Relaxed structures from a DFT study of a Si dangling bond (backed by three Si) near the interface of Si2N2O on Si(001)

They can include metastable forms and reference structures, such as a clean host or a free molecule. Learned potentials proposed many of the starting structures, and made any amorphous part.

A reaction's end (H10N50O26Si161), relaxed in r2SCAN:
247
Lattice="11.5491 0 0 0 11.5491 0 -0.0578 0.2343 28.0609" pbc="T T T"
O 7.363 7.478 0.11
N 11.273 0.337 0.199
N 3.501 3.363 0.36
Si 9.488 3.927 0.722
Si 6.528 11.503 0.68
Si 1.358 0.303 0.885
Si 5.099 3.719 0.928
Si 5.9 7.638 0.876
Si 1.399 7.753 0.931
Si 9.678 0.148 1.007
Si 10.503 7.82 1.002
Si 2.064 4.016 1.154
Si 5.8 1.825 2.113
Si 9.626 5.885 2.083
Si 5.958 9.657 2.105
Si 1.892 9.803 2.084
Si 5.586 5.721 2.198
Si 9.765 9.697 2.25
Si 9.501 2.095 2.278
Si 1.656 2.067 2.403
Si 1.917 5.966 2.383
Si 3.897 9.762 3.401
Si 3.789 1.921 3.487
Si 7.646 5.825 3.453
Si 7.602 2.008 3.609
Si 11.468 5.779 3.612
Si 7.79 9.627 3.568
Si 0.084 9.748 3.644
Si 11.354 2.051 3.747
Si 3.825 5.93 3.701
Si 7.694 0.04 4.914
Si 3.828 0.055 4.895
Si 3.829 3.882 4.876
Si 7.66 3.952 4.911
Si 7.679 7.715 4.918
Si 11.523 7.765 4.934
Si 3.865 7.897 4.927
Si 11.504 0.086 5.022
Si 11.469 3.95 5.059
Si 1.922 0.078 6.301
Si 5.756 0.068 6.264
Si 9.572 0.053 6.342
Si 1.924 3.9 6.277
Si 5.735 3.945 6.261
Si 9.535 3.94 6.346
Si 1.92 7.789 6.28
Si 5.767 7.806 6.308
Si 9.595 7.751 6.31
Si 5.761 2.015 7.617
Si 1.936 5.83 7.619
Si 5.731 5.847 7.648
Si 1.92 2.002 7.657
Si 9.575 2 7.674
Si 9.579 5.842 7.7
Si 1.895 9.704 7.66
Si 5.759 9.729 7.669
Si 9.571 9.681 7.691
Si 3.846 2.027 8.999
Si 7.653 2.01 9.023
Si 11.527 2.004 9
Si 0.007 5.803 8.987
Si 3.818 5.822 9.022
Si 7.645 5.834 9.037
Si 3.826 9.718 9.024
Si 11.526 9.694 9.024
Si 7.654 9.724 9.06
Si 0.003 7.725 10.325
Si 3.823 7.758 10.338
Si -0.019 0.096 10.366
Si 3.836 0.129 10.37
Si 7.658 0.121 10.413
Si -0.007 3.901 10.402
Si 3.817 3.907 10.422
Si 7.659 3.904 10.421
Si 7.641 7.767 10.364
Si 9.612 7.729 11.638
Si 9.613 0.107 11.729
Si 1.912 0.166 11.725
Si 5.719 7.726 11.713
Si 1.915 7.761 11.698
Si 5.726 0.128 11.778
Si 1.893 3.9 11.818
Si 5.733 3.882 11.798
Si 9.611 3.894 11.767
Si 9.625 9.656 12.948
Si 1.905 9.744 12.956
Si 5.696 9.676 12.991
Si 5.748 5.816 13.12
Si 1.922 5.873 13.117
Si 9.575 5.86 13.06
Si 9.657 1.981 13.179
Si 1.889 1.998 13.264
Si 5.721 2.011 13.26
Si 7.669 9.54 14.207
Si 3.773 9.698 14.34
Si -0.001 9.826 14.279
Si 11.493 5.99 14.389
Si 7.736 1.937 14.53
Si 3.852 5.8 14.511
Si 7.68 5.776 14.473
Si 3.789 1.986 14.71
Si 11.516 2.039 14.691
Si 7.662 11.365 15.594
Si 7.604 7.748 15.737
Si 3.78 7.803 15.72
Si -0.02 7.996 15.664
Si 0 4.187 15.848
Si 7.826 3.886 15.905
Si 3.799 11.443 15.91
Si 11.438 11.494 15.939
Si 3.808 4.002 16.087
Si 9.563 8.219 16.911
Si 5.849 10.691 16.894
Si 1.855 7.864 17.075
Si 5.654 8.176 17.062
Si 5.9 3.669 17.222
Si 1.827 11.105 17.25
Si 9.369 11.118 17.166
Si 9.741 4.416 17.326
Si 1.799 4.638 17.322
O 9.287 1.01 17.998
N 1.684 6.299 18.022
N 1.904 9.445 17.972
N 9.111 9.59 18.056
N 6.088 2.193 18.259
H 10.085 3.347 18.287
O 5.322 7.266 18.433
O 1.493 3.501 18.488
Si 9.773 6.58 18.468
N 1.931 0.656 18.599
N 6.317 4.693 18.619
Si 6.16 0.495 18.721
N 8.265 7.155 19.097
Si 1.728 2.201 19.415
Si 5.506 5.972 19.417
Si 8.852 1.459 19.482
Si 6.647 3.263 19.501
Si 8.311 8.85 19.482
N 4.862 11.21 19.6
Si 3.319 0.338 19.701
Si 1.115 6.549 19.674
N 11.023 7.044 19.652
Si 1.658 9.451 19.674
N 7.5 0.479 19.874
H 7.919 6.674 19.922
O 6.827 9.388 19.932
N 3.375 2.044 19.957
N 8.246 3.018 19.965
N 4.111 5.126 19.984
O 0.083 9.653 20.03
N 2.111 7.904 20.322
O 10.125 1.164 20.44
N 2.525 10.622 20.596
Si 4.122 3.402 20.656
Si 10.854 8.401 20.729
Si 5.519 10.01 20.742
O 5.715 3.116 20.841
N 1.338 5.304 20.774
O 6.275 6.462 20.828
N 0.809 2.481 20.933
N 9.236 8.79 20.951
Si 2.999 5.458 21.226
N 4.741 8.582 21.416
Si 7.492 0.339 21.591
Si 10.846 2.064 21.585
Si 8.434 3.269 21.681
O 10.047 3.495 21.781
Si 1.34 3.894 21.781
Si 3.093 8.112 21.773
N 3.058 3.868 21.868
N 6.026 11.133 21.987
H 7.697 4.444 22.123
Si 5.919 7.446 22.1
O -0.013 8.208 22.2
Si 2.416 10.77 22.269
N 8.711 10.982 22.342
N 8.034 1.775 22.488
N 3.066 6.57 22.495
Si 8.687 9.299 22.488
N 7.173 8.475 22.746
O 3.606 11.714 22.725
O 1.066 11.415 22.829
N 2.601 9.235 22.953
Si 5.128 0.32 23.217
N 10.748 1.421 23.207
Si 9.132 0.724 23.412
N 5.155 2.032 23.379
H 6.036 2.528 23.423
N 0.801 4.257 23.428
N 5.388 6.384 23.459
H 6.793 8.795 23.638
Si 11.099 8.089 23.758
Si 0.803 1.078 23.883
O 7.95 6.072 23.868
N 10.538 6.511 23.942
N 9.734 9.138 23.93
N 2.189 2.12 23.959
Si 3.78 5.961 23.968
Si 3.861 2.6 24.301
N 3.487 4.311 24.437
Si 11.313 5.101 24.413
Si 6.528 5.971 24.612
Si 2.235 9.324 24.598
Si 1.878 3.676 24.674
Si 9.212 5.957 24.827
H 1.868 10.692 24.843
N 5.403 11.361 24.817
N 0.881 8.241 24.878
N 8.508 11.577 24.908
N 9.866 4.365 25.012
H 5.31 10.402 25.121
O 6.543 4.472 25.224
Si 9.19 10.051 25.291
O 0.543 0.705 25.44
N 3.214 6.798 25.37
O 6.435 7.115 25.777
O 3.445 9.285 25.763
N 0.679 5.521 25.858
Si 1.526 6.965 25.879
N 4.116 2.076 25.972
Si 5.41 0.98 26.074
N 6.85 1.965 26.146
O 8.061 9.202 26.113
O 8.922 6.703 26.243
N 9.781 1.758 26.305
N 1.625 3.237 26.342
O 10.389 10.51 26.307
Si 8.248 0.998 26.373
Si 9.75 3.449 26.444
Si 10.974 0.508 26.566
Si 6.865 3.632 26.602
Si 7.697 7.711 26.611
Si 3.569 7.901 26.656
H 0.72 9.809 26.709
H 2.189 10.345 26.812
Si 2.942 2.451 27.16
Si 0.792 4.42 27.265
O 1.338 10.3 27.268
N 8.36 3.899 27.364
N 2.031 7.575 27.417
O 5.438 11.657 27.46
O 5.774 4.251 27.58
H 10.048 8.188 27.646
N 10.776 4.001 27.692
O 4.739 8.026 27.724
O 2.424 1.047 27.834
N 8.128 0.317 28.013

A reaction's end (H10N50O26Si161), relaxed in r2SCAN:
247
Lattice="11.5491 0 0 0 11.5491 0 -0.0578 0.2343 28.0609" pbc="T T T"
O 7.352 7.489 0.11
N 11.287 0.286 0.188
N 3.513 3.402 0.357
Si 9.492 3.905 0.723
Si 6.527 11.5 0.675
Si 1.38 0.253 0.849
Si 5.111 3.73 0.935
Si 5.891 7.643 0.878
Si 9.688 0.126 0.996
Si 1.379 7.716 0.98
Si 10.486 7.802 1.014
Si 2.062 4 1.161
Si 5.798 1.821 2.11
Si 9.62 5.864 2.087
Si 5.952 9.658 2.106
Si 1.884 9.784 2.108
Si 5.591 5.725 2.202
Si 9.506 2.072 2.273
Si 9.758 9.685 2.254
Si 1.656 2.028 2.385
Si 1.918 5.933 2.406
Si 3.896 9.75 3.408
Si 3.785 1.909 3.48
Si 7.645 5.816 3.459
Si 7.604 1.994 3.603
Si 11.458 5.769 3.621
Si 7.784 9.619 3.571
Si 11.36 2.039 3.74
Si 3.832 5.919 3.711
Si 0.071 9.739 3.655
Si 3.824 0.048 4.896
Si 3.828 3.867 4.876
Si 7.659 3.938 4.909
Si 7.677 7.707 4.92
Si 11.516 7.756 4.942
Si 3.863 7.888 4.935
Si 7.689 11.581 4.916
Si 11.499 0.081 5.026
Si 11.468 3.935 5.059
Si 1.918 0.07 6.303
Si 5.751 0.059 6.265
Si 1.922 3.891 6.277
Si 5.733 3.933 6.261
Si 9.532 3.929 6.345
Si 9.589 7.743 6.316
Si 1.916 7.78 6.285
Si 5.765 7.796 6.313
Si 9.566 11.596 6.344
Si 5.756 2.006 7.619
Si 1.932 5.821 7.62
Si 5.727 5.836 7.648
Si 1.916 1.994 7.659
Si 9.57 1.992 7.677
Si 9.575 5.832 7.701
Si 1.891 9.697 7.663
Si 5.755 9.721 7.671
Si 9.567 9.675 7.694
Si 3.841 2.02 9
Si 7.648 2.003 9.025
Si 11.522 1.997 9.002
Si 0.003 5.796 8.988
Si 3.815 5.814 9.022
Si 7.64 5.826 9.039
Si 3.822 9.711 9.026
Si 11.522 9.688 9.026
Si 7.649 9.718 9.063
Si -0.002 7.718 10.325
Si 3.818 7.751 10.338
Si 3.831 0.123 10.371
Si 7.652 0.115 10.415
Si 11.525 0.091 10.368
Si -0.012 3.895 10.403
Si 3.812 3.901 10.423
Si 7.654 3.897 10.423
Si 7.636 7.76 10.364
Si 9.607 7.724 11.638
Si 9.608 0.102 11.731
Si 1.907 0.161 11.726
Si 5.714 7.72 11.714
Si 1.91 7.755 11.698
Si 5.721 0.124 11.779
Si 1.888 3.895 11.819
Si 5.727 3.877 11.8
Si 9.606 3.889 11.768
Si 9.619 9.651 12.948
Si 1.9 9.739 12.956
Si 5.69 9.672 12.99
Si 5.742 5.811 13.121
Si 1.916 5.868 13.118
Si 9.569 5.856 13.061
Si 9.65 1.978 13.181
Si 1.884 1.993 13.264
Si 5.715 2.006 13.261
Si 7.663 9.537 14.206
Si 3.767 9.694 14.341
Si -0.007 9.822 14.279
Si 11.486 5.986 14.389
Si 7.729 1.935 14.531
Si 3.845 5.797 14.512
Si 7.673 5.772 14.474
Si 3.783 1.983 14.71
Si 11.51 2.036 14.691
Si 7.655 11.363 15.592
Si 7.595 7.745 15.736
Si 3.774 7.8 15.721
Si -0.027 7.992 15.663
Si -0.006 4.184 15.848
Si 7.818 3.884 15.907
Si 3.792 11.44 15.909
Si 11.431 11.492 15.937
Si 3.801 4 16.088
Si 9.555 8.217 16.908
Si 5.842 10.69 16.894
Si 1.848 7.863 17.074
Si 5.646 8.175 17.064
Si 5.891 3.671 17.224
Si 1.819 11.107 17.248
Si 9.362 11.118 17.164
Si 9.734 4.413 17.325
Si 1.792 4.639 17.322
O 9.28 1.01 17.994
N 1.679 6.299 18.021
N 1.896 9.445 17.968
N 9.103 9.588 18.052
N 6.081 2.195 18.26
H 10.079 3.346 18.288
O 5.315 7.269 18.437
O 1.484 3.509 18.493
Si 9.765 6.577 18.463
N 1.926 0.666 18.591
N 6.304 4.695 18.622
Si 6.156 0.497 18.719
N 8.257 7.152 19.093
Si 1.721 2.207 19.417
Si 5.498 5.975 19.423
Si 8.846 1.463 19.478
Si 6.638 3.265 19.503
Si 8.301 8.847 19.476
N 11.016 7.042 19.644
N 4.858 11.215 19.599
Si 3.315 0.344 19.693
Si 1.11 6.55 19.674
Si 1.652 9.45 19.67
N 7.497 0.48 19.87
H 7.913 6.672 19.92
O 6.819 9.387 19.927
N 3.367 2.05 19.958
N 8.238 3.02 19.965
N 4.101 5.134 19.994
O 0.077 9.65 20.026
N 2.107 7.904 20.32
O 10.122 1.17 20.433
N 2.519 10.627 20.582
Si 4.112 3.408 20.66
Si 10.845 8.398 20.721
Si 5.512 10.01 20.739
O 5.705 3.12 20.842
N 1.33 5.313 20.784
O 6.268 6.463 20.834
N 0.802 2.49 20.938
N 9.227 8.788 20.943
Si 2.992 5.466 21.239
N 4.734 8.583 21.418
Si 7.491 0.337 21.587
Si 10.838 2.067 21.584
Si 8.428 3.269 21.681
O 10.04 3.498 21.781
Si 1.33 3.903 21.787
Si 3.083 8.117 21.775
N 3.048 3.873 21.872
N 6.026 11.13 21.985
H 7.688 4.442 22.125
Si 5.91 7.448 22.106
O -0.025 8.192 22.188
Si 2.412 10.78 22.252
N 8.712 10.98 22.334
N 8.031 1.773 22.485
N 3.056 6.579 22.51
Si 8.682 9.297 22.481
N 7.169 8.472 22.747
O 3.606 11.723 22.703
O 1.062 11.432 22.804
N 2.587 9.249 22.939
Si 5.124 0.321 23.208
N 10.742 1.424 23.204
Si 9.129 0.719 23.409
N 5.162 2.033 23.371
H 6.046 2.522 23.417
N 0.803 4.27 23.447
N 5.377 6.393 23.473
H 6.8 8.785 23.646
Si 11.094 8.083 23.748
Si 0.801 1.08 23.873
O 7.943 6.065 23.877
N 9.729 9.132 23.917
N 2.198 2.116 23.956
Si 3.769 5.968 23.986
N 10.53 6.508 23.952
Si 3.875 2.605 24.295
N 3.494 4.311 24.431
Si 11.315 5.11 24.442
Si 6.52 5.964 24.62
Si 2.219 9.352 24.585
Si 1.89 3.666 24.661
Si 9.206 5.945 24.836
N 0.888 8.242 24.844
H 1.887 10.726 24.818
N 5.388 11.366 24.811
N 8.503 11.567 24.901
N 9.871 4.355 25.024
H 5.296 10.406 25.112
O 6.541 4.462 25.227
Si 9.189 10.038 25.282
O 0.545 0.716 25.428
N 3.192 6.767 25.42
O 3.473 9.271 25.704
O 6.421 7.102 25.79
N 0.636 5.567 25.907
Si 1.496 6.999 25.886
N 4.129 2.093 25.97
Si 5.415 0.983 26.069
N 6.859 1.956 26.145
O 8.053 9.189 26.098
N 9.793 1.729 26.312
N 1.638 3.27 26.335
O 8.909 6.688 26.253
O 10.385 10.483 26.296
Si 8.256 0.982 26.37
Si 9.762 3.421 26.448
Si 10.987 0.457 26.553
Si 6.875 3.622 26.603
Si 7.689 7.705 26.611
Si 3.565 7.922 26.643
H 2.404 10.707 26.849
Si 2.961 2.495 27.157
H 1.475 9.528 27.23
O 1.525 10.501 27.19
Si 0.788 4.431 27.272
N 8.37 3.877 27.365
N 1.982 7.718 27.403
O 5.436 11.653 27.453
O 5.795 4.247 27.589
N 10.785 3.969 27.703
O 4.714 8.026 27.735
H 10.056 8.171 27.652
O 2.452 1.106 27.853
N 8.129 0.299 28.011

A reaction's end (H10N50O26Si161), relaxed in r2SCAN:
247
Lattice="11.5491 0 0 0 11.5491 0 -0.0578 0.2343 28.0609" pbc="T T T"
O 7.328 7.508 0.093
N 11.323 0.175 0.163
N 3.506 3.295 0.374
Si 9.497 3.918 0.711
Si 6.536 11.473 0.675
Si 1.383 0.295 0.903
Si 5.1 3.687 0.935
Si 5.871 7.636 0.856
Si 1.355 7.75 0.931
Si 9.695 0.103 1
Si 2.082 4.004 1.14
Si 10.438 7.889 1.148
Si 5.817 1.8 2.112
Si 9.601 5.879 2.1
Si 5.959 9.641 2.108
Si 1.904 9.79 2.059
Si 9.527 2.076 2.249
Si 5.576 5.711 2.182
Si 1.662 2.068 2.408
Si 1.919 5.962 2.372
Si 9.745 9.749 2.386
Si 3.902 9.762 3.393
Si 3.803 1.913 3.485
Si 7.627 5.812 3.458
Si 7.624 1.991 3.596
Si 11.468 5.779 3.606
Si 7.75 9.64 3.623
Si 11.358 2.045 3.748
Si 3.824 5.926 3.695
Si 0.121 9.768 3.672
Si 3.825 0.052 4.898
Si 7.682 0.053 4.943
Si 3.828 3.878 4.871
Si 7.66 3.937 4.905
Si 7.673 7.702 4.928
Si 11.533 7.766 4.935
Si 3.863 7.894 4.922
Si 11.525 0.098 5.048
Si 11.47 3.95 5.055
Si 1.934 0.089 6.322
Si 5.745 0.077 6.28
Si 1.925 3.899 6.275
Si 5.734 3.936 6.258
Si 9.534 3.937 6.342
Si 9.599 7.75 6.308
Si 1.925 7.787 6.284
Si 5.761 7.801 6.313
Si 9.576 11.601 6.349
Si 5.752 2.02 7.63
Si 1.938 5.828 7.62
Si 5.729 5.84 7.646
Si 1.925 2.012 7.671
Si 9.577 2.001 7.676
Si 9.583 5.84 7.697
Si 1.898 9.704 7.665
Si 5.757 9.728 7.671
Si 9.573 9.678 7.693
Si 3.844 2.035 9.014
Si 7.654 2.011 9.024
Si 11.527 2.006 9.005
Si 0.008 5.801 8.987
Si 3.819 5.818 9.024
Si 7.646 5.834 9.034
Si 3.827 9.718 9.029
Si 11.527 9.693 9.026
Si 7.654 9.724 9.06
Si 0.003 7.723 10.324
Si 3.823 7.757 10.337
Si -0.02 0.097 10.368
Si 3.834 0.131 10.374
Si 7.658 0.121 10.413
Si -0.007 3.903 10.406
Si 3.815 3.912 10.433
Si 7.66 3.906 10.422
Si 7.641 7.766 10.362
Si 9.611 7.73 11.637
Si 9.612 0.108 11.731
Si 1.91 0.167 11.727
Si 5.719 7.726 11.712
Si 1.914 7.761 11.696
Si 5.726 0.13 11.778
Si 1.89 3.902 11.824
Si 5.734 3.885 11.801
Si 9.611 3.896 11.77
Si 9.624 9.656 12.948
Si 1.903 9.744 12.954
Si 5.694 9.677 12.987
Si 5.748 5.819 13.121
Si 1.919 5.876 13.118
Si 9.574 5.863 13.061
Si 9.656 1.983 13.181
Si 1.887 1.998 13.265
Si 5.72 2.012 13.26
Si 7.666 9.541 14.204
Si 3.771 9.7 14.337
Si -0.001 9.826 14.279
Si 11.491 5.995 14.39
Si 7.733 1.94 14.529
Si 3.85 5.805 14.509
Si 7.678 5.777 14.473
Si 3.787 1.987 14.709
Si 11.515 2.04 14.694
Si 7.658 11.367 15.589
Si 7.597 7.749 15.732
Si 3.776 7.807 15.718
Si -0.02 7.999 15.668
Si 0 4.192 15.846
Si 7.822 3.888 15.905
Si 3.795 11.442 15.907
Si 11.439 11.492 15.94
Si 3.805 4.007 16.081
Si 9.556 8.219 16.903
Si 5.844 10.691 16.889
Si 1.856 7.867 17.081
Si 5.649 8.178 17.061
Si 5.892 3.676 17.218
Si 9.364 11.118 17.159
Si 9.739 4.416 17.321
Si 1.8 4.646 17.319
Si 1.828 11.101 17.255
O 9.286 1.009 17.989
N 1.693 6.304 18.023
N 1.909 9.445 17.982
N 9.098 9.589 18.044
N 6.077 2.197 18.249
H 10.09 3.347 18.281
O 5.315 7.272 18.431
O 1.496 3.5 18.474
Si 9.767 6.578 18.458
N 1.931 0.653 18.6
N 6.305 4.698 18.617
Si 6.149 0.498 18.714
N 8.256 7.152 19.087
Si 1.729 2.201 19.404
Si 5.499 5.98 19.422
Si 8.847 1.46 19.472
Si 6.64 3.265 19.491
Si 8.293 8.85 19.467
N 11.023 7.039 19.633
N 4.853 11.209 19.593
Si 3.314 0.341 19.71
Si 1.12 6.55 19.678
Si 1.661 9.454 19.688
N 7.493 0.481 19.86
N 8.242 3.021 19.943
H 7.911 6.675 19.914
O 6.812 9.385 19.937
N 3.374 2.051 19.954
N 4.11 5.135 19.996
O 0.082 9.653 20.032
N 2.108 7.908 20.339
O 10.119 1.171 20.433
N 2.521 10.63 20.615
Si 4.122 3.409 20.657
Si 10.846 8.394 20.709
Si 5.503 10.015 20.748
O 5.715 3.114 20.835
N 1.349 5.3 20.769
O 6.262 6.481 20.831
N 0.809 2.478 20.913
N 9.23 8.796 20.923
Si 3.001 5.467 21.245
N 4.719 8.598 21.444
Si 7.479 0.348 21.577
Si 10.845 2.076 21.573
Si 8.428 3.278 21.657
O 10.04 3.505 21.76
Si 1.352 3.88 21.767
Si 3.067 8.129 21.814
N 3.068 3.871 21.877
N 6.012 11.151 21.979
H 7.691 4.455 22.092
Si 5.904 7.456 22.112
O -0.033 8.155 22.174
Si 2.405 10.779 22.291
N 8.702 10.989 22.322
N 8.026 1.786 22.465
N 3.05 6.578 22.52
Si 8.679 9.302 22.453
N 7.175 8.472 22.741
O 1.066 11.449 22.84
O 3.597 11.718 22.755
N 2.554 9.251 22.994
Si 5.124 0.335 23.221
N 10.74 1.442 23.201
Si 9.129 0.74 23.381
N 5.133 2.046 23.389
H 6.004 2.559 23.426
N 0.787 4.225 23.379
N 5.378 6.403 23.477
Si 11.079 8.044 23.731
H 6.846 8.742 23.669
O 7.921 6.038 23.844
Si 0.803 1.115 23.885
N 10.505 6.471 23.933
N 9.738 9.13 23.878
N 2.164 2.165 23.978
Si 3.777 5.979 23.995
Si 3.825 2.615 24.306
Si 11.284 5.049 24.342
N 3.477 4.332 24.466
Si 6.516 5.983 24.634
Si 2.136 9.333 24.65
Si 1.849 3.757 24.731
Si 9.179 5.905 24.802
N 0.851 8.146 24.842
N 5.427 11.357 24.808
H 1.631 10.636 24.943
N 8.508 11.598 24.876
N 9.858 4.323 25
H 5.331 10.394 25.099
O 6.534 4.474 25.238
Si 9.157 10.052 25.206
O 0.541 0.706 25.441
N 3.22 6.805 25.409
N 0.819 5.356 25.723
Si 1.522 6.912 25.848
O 6.451 7.123 25.795
O 3.372 9.324 25.771
N 4.119 2.055 25.969
O 7.997 9.204 25.976
Si 5.415 0.966 26.066
N 6.856 1.956 26.155
O 8.882 6.631 26.218
O 10.368 10.495 26.243
N 9.78 1.728 26.337
Si 8.244 0.976 26.369
N 1.634 3.142 26.372
Si 9.749 3.42 26.44
Si 10.966 0.483 26.54
Si 6.865 3.626 26.604
Si 7.742 7.734 26.612
Si 3.507 7.962 26.664
Si 2.95 2.374 27.166
H 10.796 6.625 27.242
Si 0.81 4.341 27.251
H 10.177 9.296 27.322
N 8.367 3.886 27.362
N 1.941 7.616 27.391
O 5.452 11.644 27.455
O 5.78 4.234 27.596
N 10.788 3.951 27.683
O 4.668 8.051 27.75
O 9.827 8.457 27.688
O 2.435 0.948 27.818
H 11.242 6.381 27.786
N 8.142 0.264 28.005

A reaction's end (H10N50O26Si161), relaxed in HSE06:
247
Lattice="11.5491 0 0 0 11.5491 0 -0.0578 0.2343 28.0609" pbc="T T T"
O 7.349 7.488 0.099
N 11.276 0.329 0.186
N 3.508 3.356 0.371
Si 9.501 3.926 0.732
Si 6.537 11.517 0.681
Si 1.364 0.276 0.863
Si 5.1 3.713 0.949
Si 5.891 7.641 0.869
Si 1.394 7.741 0.931
Si 9.684 0.148 0.999
Si 10.499 7.814 1.024
Si 2.07 4.002 1.159
Si 5.806 1.822 2.132
Si 9.628 5.878 2.101
Si 5.957 9.661 2.099
Si 1.886 9.791 2.09
Si 5.585 5.725 2.203
Si 9.511 2.09 2.28
Si 9.767 9.701 2.255
Si 1.658 2.044 2.392
Si 1.916 5.957 2.384
Si 3.897 9.761 3.4
Si 3.787 1.914 3.488
Si 7.644 5.823 3.461
Si 7.612 2.007 3.616
Si 11.471 5.774 3.62
Si 7.788 9.627 3.567
Si 0.083 9.745 3.65
Si 11.363 2.046 3.748
Si 3.823 5.929 3.705
Si 3.828 0.051 4.898
Si 3.829 3.877 4.874
Si 7.663 3.951 4.917
Si 7.679 7.716 4.919
Si 11.522 7.762 4.938
Si 3.863 7.898 4.928
Si 7.696 11.587 4.917
Si 11.506 0.084 5.026
Si 11.474 3.944 5.063
Si 1.923 0.076 6.305
Si 5.756 0.066 6.265
Si 1.928 3.897 6.279
Si 5.734 3.942 6.261
Si 9.538 3.938 6.349
Si 9.595 7.749 6.312
Si 1.919 7.789 6.282
Si 5.766 7.805 6.309
Si 9.573 11.6 6.345
Si 5.76 2.013 7.618
Si 1.937 5.829 7.619
Si 5.73 5.845 7.647
Si 1.921 2 7.66
Si 9.575 1.998 7.676
Si 9.58 5.841 7.701
Si 1.895 9.703 7.663
Si 5.759 9.728 7.67
Si 9.572 9.679 7.693
Si 3.846 2.026 9
Si 7.653 2.009 9.024
Si 11.527 2.003 9.001
Si 0.008 5.802 8.987
Si 3.818 5.821 9.022
Si 7.644 5.833 9.037
Si 3.826 9.718 9.025
Si 11.526 9.693 9.025
Si 7.654 9.723 9.061
Si 0.003 7.723 10.324
Si 3.822 7.758 10.336
Si -0.02 0.096 10.367
Si 3.835 0.129 10.37
Si 7.656 0.12 10.414
Si -0.008 3.901 10.402
Si 3.815 3.907 10.422
Si 7.658 3.903 10.422
Si 7.641 7.766 10.363
Si 9.612 7.728 11.637
Si 9.612 0.106 11.729
Si 1.91 0.165 11.725
Si 5.717 7.728 11.711
Si 1.914 7.76 11.697
Si 5.724 0.13 11.777
Si 1.892 3.899 11.818
Si 5.731 3.883 11.797
Si 9.611 3.893 11.767
Si 9.625 9.655 12.947
Si 1.905 9.743 12.954
Si 5.694 9.678 12.99
Si 5.745 5.819 13.116
Si 1.92 5.873 13.116
Si 9.573 5.861 13.059
Si 9.655 1.981 13.178
Si 1.887 1.996 13.263
Si 5.718 2.011 13.258
Si 7.668 9.543 14.203
Si 3.771 9.696 14.34
Si 0 9.826 14.278
Si 11.491 5.992 14.389
Si 7.733 1.94 14.527
Si 3.85 5.801 14.508
Si 7.675 5.781 14.466
Si 3.787 1.983 14.708
Si 11.514 2.037 14.691
Si 7.659 11.366 15.591
Si 3.775 7.803 15.72
Si 7.601 7.753 15.73
Si -0.023 7.998 15.665
Si -0.004 4.188 15.846
Si 7.817 3.893 15.897
Si 3.796 11.438 15.909
Si 11.437 11.491 15.94
Si 3.805 4.001 16.08
Si 9.556 8.227 16.91
Si 5.847 10.686 16.892
Si 1.851 7.862 17.079
Si 5.653 8.172 17.056
Si 5.896 3.663 17.222
Si 9.365 11.119 17.163
Si 9.729 4.428 17.311
Si 1.796 4.636 17.32
Si 1.828 11.099 17.257
O 9.286 1.002 18.003
N 1.682 6.297 18.02
N 1.903 9.442 17.976
N 9.109 9.593 18.05
N 6.087 2.189 18.256
H 10.051 3.357 18.275
O 5.328 7.253 18.418
O 1.5 3.49 18.477
Si 9.772 6.588 18.462
N 1.938 0.649 18.606
N 6.312 4.682 18.617
Si 6.158 0.493 18.721
N 8.267 7.164 19.093
Si 1.733 2.199 19.416
Si 5.505 5.966 19.412
Si 8.848 1.456 19.483
Si 6.643 3.254 19.499
Si 8.312 8.857 19.475
N 11.023 7.043 19.645
N 4.864 11.21 19.599
Si 3.32 0.334 19.705
Si 1.115 6.547 19.672
Si 1.663 9.448 19.679
N 7.494 0.481 19.875
H 7.908 6.684 19.91
O 6.831 9.397 19.93
N 3.374 2.041 19.963
N 8.244 3.014 19.96
N 4.111 5.119 19.981
O 0.092 9.648 20.038
N 2.113 7.899 20.321
O 10.12 1.166 20.44
N 2.536 10.615 20.605
Si 4.121 3.403 20.652
Si 10.855 8.396 20.724
Si 5.524 10.016 20.744
O 5.712 3.112 20.837
N 1.343 5.302 20.771
O 6.267 6.464 20.82
N 0.808 2.483 20.928
N 9.24 8.799 20.942
Si 3 5.459 21.221
N 4.743 8.589 21.416
Si 7.492 0.34 21.591
Si 10.845 2.064 21.581
Si 8.435 3.261 21.673
O 10.045 3.491 21.775
Si 1.343 3.892 21.781
Si 3.096 8.117 21.768
N 3.06 3.871 21.866
N 6.025 11.139 21.99
H 7.699 4.436 22.119
Si 5.916 7.446 22.093
O -0.027 8.188 22.195
Si 2.421 10.766 22.278
N 8.706 10.981 22.344
N 8.039 1.771 22.484
N 3.081 6.573 22.484
Si 8.688 9.298 22.479
N 7.176 8.471 22.735
O 1.08 11.428 22.832
O 3.611 11.7 22.752
N 2.592 9.228 22.955
Si 5.133 0.323 23.227
N 10.751 1.419 23.199
Si 9.137 0.723 23.405
N 5.152 2.033 23.385
H 6.027 2.535 23.413
N 0.797 4.256 23.424
N 5.391 6.391 23.459
H 6.797 8.789 23.625
Si 11.091 8.078 23.753
Si 0.808 1.09 23.879
O 7.949 6.063 23.869
N 9.734 9.138 23.921
N 2.186 2.138 23.96
Si 3.783 5.966 23.962
N 10.531 6.506 23.953
Si 3.855 2.607 24.3
N 3.485 4.32 24.435
Si 11.308 5.095 24.41
Si 6.53 5.99 24.617
Si 2.215 9.305 24.599
Si 1.876 3.696 24.683
Si 9.206 5.953 24.834
H 1.811 10.663 24.846
N 5.42 11.373 24.826
N 0.871 8.216 24.869
N 8.524 11.587 24.909
N 9.866 4.367 25.021
H 5.301 10.421 25.137
O 6.545 4.506 25.261
Si 9.204 10.058 25.283
O 0.546 0.718 25.436
N 3.211 6.81 25.36
N 0.704 5.492 25.84
O 6.441 7.156 25.757
O 3.422 9.289 25.767
Si 1.524 6.953 25.87
N 4.12 2.087 25.969
Si 5.421 1.001 26.072
N 6.862 1.982 26.143
O 8.09 9.211 26.121
O 8.911 6.703 26.244
N 9.783 1.768 26.305
N 1.637 3.231 26.347
O 10.412 10.517 26.288
Si 8.254 1.006 26.373
Si 9.755 3.458 26.454
Si 10.97 0.523 26.555
Si 6.877 3.643 26.618
Si 7.701 7.727 26.607
Si 3.553 7.904 26.655
H 0.687 9.896 26.759
H 2.188 10.344 26.802
Si 2.951 2.451 27.165
Si 0.804 4.41 27.266
O 1.369 10.301 27.309
N 8.372 3.901 27.38
N 2.018 7.562 27.412
O 5.45 11.688 27.462
O 5.791 4.236 27.613
N 10.784 4.008 27.696
O 4.721 8.017 27.724
H 10.035 8.171 27.67
O 2.437 1.049 27.837
N 8.134 0.326 28.011
